Relaxed crystal structures

Li2ZrTeO6 (R3), relaxed in r2SCAN+rVV10:
{"group": "R3", "cell": {"a": 5.149, "c": 13.863}, "sites": [["Li", "3a", 0, 0, 0], ["Li", "3a", 0, 0, 0.5105], ["Zr", "3a", 0, 0, 0.7243], ["Te", "3a", 0, 0, 0.2198], ["O", "9b", 0.0344, 0.7062, 0.2937], ["O", "9b", 0.0461, 0.3615, 0.8008]]}

CaZrGeO5 (P-1), relaxed in r2SCAN+rVV10:
{"group": "P-1", "cell": {"a": 5.552, "b": 5.78, "c": 7.432, "alpha": 104.49, "beta": 101.45, "gamma": 107.53}, "sites": [["Ca", "2i", 0.3475, 0.6808, 0.2048], ["Zr", "1a", 0, 0, 0], ["Zr", "1b", 0, 0, 0.5], ["Ge", "2i", 0.3147, 0.6747, 0.7496], ["O", "2i", 0.0697, 0.661, 0.8703], ["O", "2i", 0.1032, 0.9289, 0.2501], ["O", "2i", 0.2851, 0.3752, 0.6025], ["O", "2i", 0.3124, 0.8913, 0.6236], ["O", "2i", 0.3997, 0.2454, 0.0548]]}

K4Zr5O12 (P-3m1), relaxed in r2SCAN+rVV10:
{"group": "P-3m1", "cell": {"a": 5.814, "c": 10.432}, "sites": [["K", "2c", 0, 0, 0.3217], ["K", "2d", "1/3", "2/3", 0.113], ["Zr", "1a", 0, 0, 0], ["Zr", "2d", "1/3", "2/3", 0.4759], ["Zr", "2d", "1/3", "2/3", 0.7834], ["O", "6i", 0.1648, 0.8352, 0.8784], ["O", "6i", 0.4906, 0.5094, 0.6229]]}
